Relaxed structures: Cu6Sn5 with Ni on 4 of 12 Cu sites and Al on 1 of 10 Sn sites

The cell and atoms relaxed within their starting symmetry. The learned potential PET-MAD chose the sites of any additives.

The crystal (AlCu8Ni4Sn9), relaxed in r2SCAN:
22
Lattice="6.5281 0.0168 0.0316 2.5787 5.9834 0.036 1.2899 0.8567 9.43" pbc="T T T"
Cu 2.569 5.945 0.04
Sn 4.944 4.714 0.417
Ni 1.921 1.277 0.973
Sn 8.037 3.841 1.456
Cu 3.87 2.674 1.975
Sn 6.166 1.389 2.348
Ni 3.52 5.164 2.484
Cu 5.73 3.957 2.97
Sn 2.94 0.645 3.363
Cu 7.824 5.19 3.768
Al 3.438 3.686 4.392
Cu 3.212 6.35 4.766
Sn 6.981 3.109 5.094
Ni 2.59 1.752 5.665
Sn 7.345 6.322 6.128
Cu 4.637 2.98 6.495
Sn 4.342 5.522 7.026
Ni 6.815 1.611 7.133
Cu 6.55 4.189 7.614
Sn 2.403 2.887 8.026
Cu 8.501 5.543 8.487
Sn 5.432 2.221 9.146
